Relaxed crystal structures

RuAl2Si (P63/mmc), relaxed in r2SCAN:
{"group": "P6_3/mmc", "cell": {"a": 4.149, "c": 7.864}, "sites": [["Ru", "2c", "1/3", "2/3", 0.25], ["Al", "4f", "1/3", "2/3", 0.5812], ["Si", "2b", 0, 0, 0.25]]}

RuAl2Si (Cmcm), relaxed in r2SCAN:
{"group": "Cmcm", "cell": {"a": 4.238, "b": 7.038, "c": 7.867}, "sites": [["Ru", "4c", 0, 0.1632, 0.25], ["Al", "8f", 0, 0.169, 0.5811], ["Si", "4c", 0, 0.5013, 0.25]]}

RhAl2Si (Pnma), no spin, relaxed in r2SCAN:
{"group": "Pnma", "cell": {"a": 6.665, "b": 7.628, "c": 4.802}, "sites": [["Rh", "4c", 0.8505, 0.25, 0.9693], ["Si", "4c", -0.0347, 0.25, 0.4524], ["Al", "8d", 0.1464, 0.0511, 0.8217]]}

RuAl2Si (P42/mnm), relaxed in r2SCAN:
{"group": "P4_2/mnm", "cell": {"a": 6.142, "c": 7.101}, "sites": [["Ru", "4f", 0.3377, 0.3377, 0], ["Si", "4c", 0, 0.5, 0], ["Al", "8j", 0.1645, 0.1645, 0.2724]]}

RuAl2Si (Cmcm), relaxed in r2SCAN:
{"group": "Cmcm", "cell": {"a": 2.985, "b": 8.999, "c": 8.643}, "sites": [["Ru", "4c", 0, 0.7464, 0.25], ["Si", "4c", 0, 0.4625, 0.25], ["Al", "8f", 0, 0.1351, 0.0385]]}

RuAl2Si (P4/nmm), relaxed in r2SCAN:
{"group": "P4/nmm", "origin": 2, "cell": {"a": 3.286, "c": 10.288}, "sites": [["Ru", "2c", 0.25, 0.25, 0.2011], ["Al", "2c", 0.25, 0.25, 0.6869], ["Al", "2c", 0.25, 0.25, 0.9337], ["Si", "2c", 0.25, 0.25, 0.4474]]}

RuAl2Si (Pna21), relaxed in r2SCAN:
{"group": "Pna2_1", "cell": {"a": 6.398, "b": 4.865, "c": 7.722}, "sites": [["Ru", "4a", 0.8666, 0.9088, 0.25], ["Al", "4a", 0.9944, 0.4038, 0.2537], ["Si", "4a", 0.1698, 0.8811, 0.0445], ["Al", "4a", 0.1753, 0.8755, 0.4624]]}

RuAl2Si (Pmma), relaxed in r2SCAN:
{"group": "Pmma", "cell": {"a": 6.237, "b": 30.696, "c": 6.356}, "sites": [["Si", "4i", 0.0615, 0, 0.1681], ["Si", "8l", 0.0629, 0.0692, 0.3293], ["Si", "8l", -0.0541, 0.1391, 0.229], ["Al", "4k", 0.25, 0.1856, 1.0242], ["Al", "4k", 0.25, 0.1822, 0.4837], ["Ru", "8l", -0.0055, 0.2275, 0.2507], ["Al", "4k", 0.25, 0.2713, 0.0027], ["Al", "4k", 0.25, 0.2703, 0.4966], ["Al", "8l", -0.0019, 0.32, 0.2518], ["Ru", "4k", 0.25, 0.3631, 0.0003], ["Ru", "4k", 0.25, 0.3635, 0.4996], ["Al", "8l", 0.0002, 0.4072, 0.2496], ["Al", "4k", 0.25, 0.4564, 0], ["Al", "4k", 0.25, 0.4564, 0.5], ["Ru", "4j", 0, 0.5, 0.25]]}

RuAl2Si (P21/c), relaxed in r2SCAN:
{"group": "P2_1/c", "cell": {"a": 5.742, "b": 6.444, "c": 6.391, "beta": 104.49}, "sites": [["Ru", "4e", 0.2821, -0.0327, 0.1168], ["Al", "4e", -0.0203, 0.1742, 0.6295], ["Al", "4e", 0.3758, 0.1864, 0.4691], ["Si", "4e", 0.3143, 0.9028, 0.7447]]}

RuAl2Si (R-3m), relaxed in r2SCAN:
{"group": "R-3m", "cell": {"a": 4.106, "c": 81.56}, "sites": [["Al", "6c", 0, 0, 0.6745], ["Ru", "6c", 0, 0, 0.3576], ["Al", "6c", 0, 0, 0.0248], ["Al", "6c", 0, 0, 0.7081], ["Al", "6c", 0, 0, 0.3918], ["Ru", "6c", 0, 0, 0.7382], ["Al", "6c", 0, 0, 0.0798], ["Ru", "6c", 0, 0, 0.4261], ["Al", "6c", 0, 0, 0.7691], ["Si", "6c", 0, 0, 0.4557], ["Si", "6c", 0, 0, 0.1335], ["Si", "6c", 0, 0, 0.1624]]}

RuAl2Si (I-4), relaxed in r2SCAN:
{"group": "I-4", "cell": {"a": 9.83, "c": 5.081}, "sites": [["Ru", "8g", 0.2881, 0.0764, 0.4969], ["Al", "8g", 0.1084, 0.1766, 0.2237], ["Al", "8g", 0.3716, 0.0486, 0.9924], ["Si", "8g", 0.125, 0.2101, 0.7395]]}

RuAl2Si (R3m), relaxed in r2SCAN:
{"group": "R3m", "cell": {"a": 4.079, "c": 12.627}, "sites": [["Ru", "3a", 0, 0, 0], ["Si", "3a", 0, 0, 0.3655], ["Al", "3a", 0, 0, 0.5816], ["Al", "3a", 0, 0, 0.7994]]}

RuAl2Ge (Pna21), no spin, relaxed in r2SCAN:
{"group": "Pna2_1", "cell": {"a": 6.448, "b": 4.918, "c": 7.891}, "sites": [["Ru", "4a", 0.865, 0.9136, 0.25], ["Al", "4a", 0.9927, 0.4069, 0.2533], ["Ge", "4a", 0.1732, 0.8751, 0.0411], ["Al", "4a", 0.1718, 0.8687, 0.4619]]}

RuAl2Ge (Cmcm), no spin, relaxed in r2SCAN:
{"group": "Cmcm", "cell": {"a": 4.409, "b": 7.137, "c": 7.837}, "sites": [["Ru", "4c", 0, 0.158, 0.25], ["Al", "8f", 0, 0.1694, 0.5799], ["Ge", "4c", 0, 0.501, 0.25]]}

RuAl2Si (C2/m), relaxed in r2SCAN:
{"group": "C2/m", "cell": {"a": 17.286, "b": 4.077, "c": 21.521, "beta": 111.45}, "sites": [["Ru", "4i", 0.0207, 0, 0.1489], ["Ru", "4i", 0.0399, 0, 0.653], ["Ru", "4i", 0.3058, 0, 0.1844], ["Ru", "4i", 0.3213, 0, 0.6907], ["Ru", "4i", 0.3561, 0, 0.4877], ["Ru", "4i", 0.3642, 0, 0.9889], ["Al", "4i", 0.0723, 0, 0.2932], ["Al", "4i", 0.0871, 0, 0.79], ["Al", "4i", 0.1368, 0, 0.098], ["Al", "4i", 0.1659, 0, 0.5998], ["Al", "4i", 0.1888, 0, 0.2348], ["Al", "4i", 0.2013, 0, 0.734], ["Al", "4i", 0.2488, 0, 0.0408], ["Al", "4i", 0.2525, 0, 0.875], ["Al", "4i", 0.4097, 0, 0.1251], ["Al", "4i", 0.4105, 0, 0.616], ["Al", "4i", 0.4531, 0, 0.425], ["Al", "4i", 0.4734, 0, 0.9319], ["Si", "4i", 0.0511, 0, 0.4698], ["Si", "4i", 0.084, 0, 0.9579], ["Si", "4i", 0.2022, 0, 0.4766], ["Si", "4i", 0.2264, 0, 0.3772], ["Si", "4i", 0.4102, 0, 0.2923], ["Si", "4i", 0.4257, 0, 0.7951]]}
